Relaxed crystal structures

GaNbTe (P4/nmm), relaxed in r2SCAN:
{"group": "P4/nmm", "origin": 2, "cell": {"a": 3.626, "c": 9.848}, "sites": [["Nb", "2c", 0.25, 0.25, 0.2158], ["Ga", "2a", 0.75, 0.25, 0], ["Te", "2c", 0.25, 0.25, 0.6577]]}
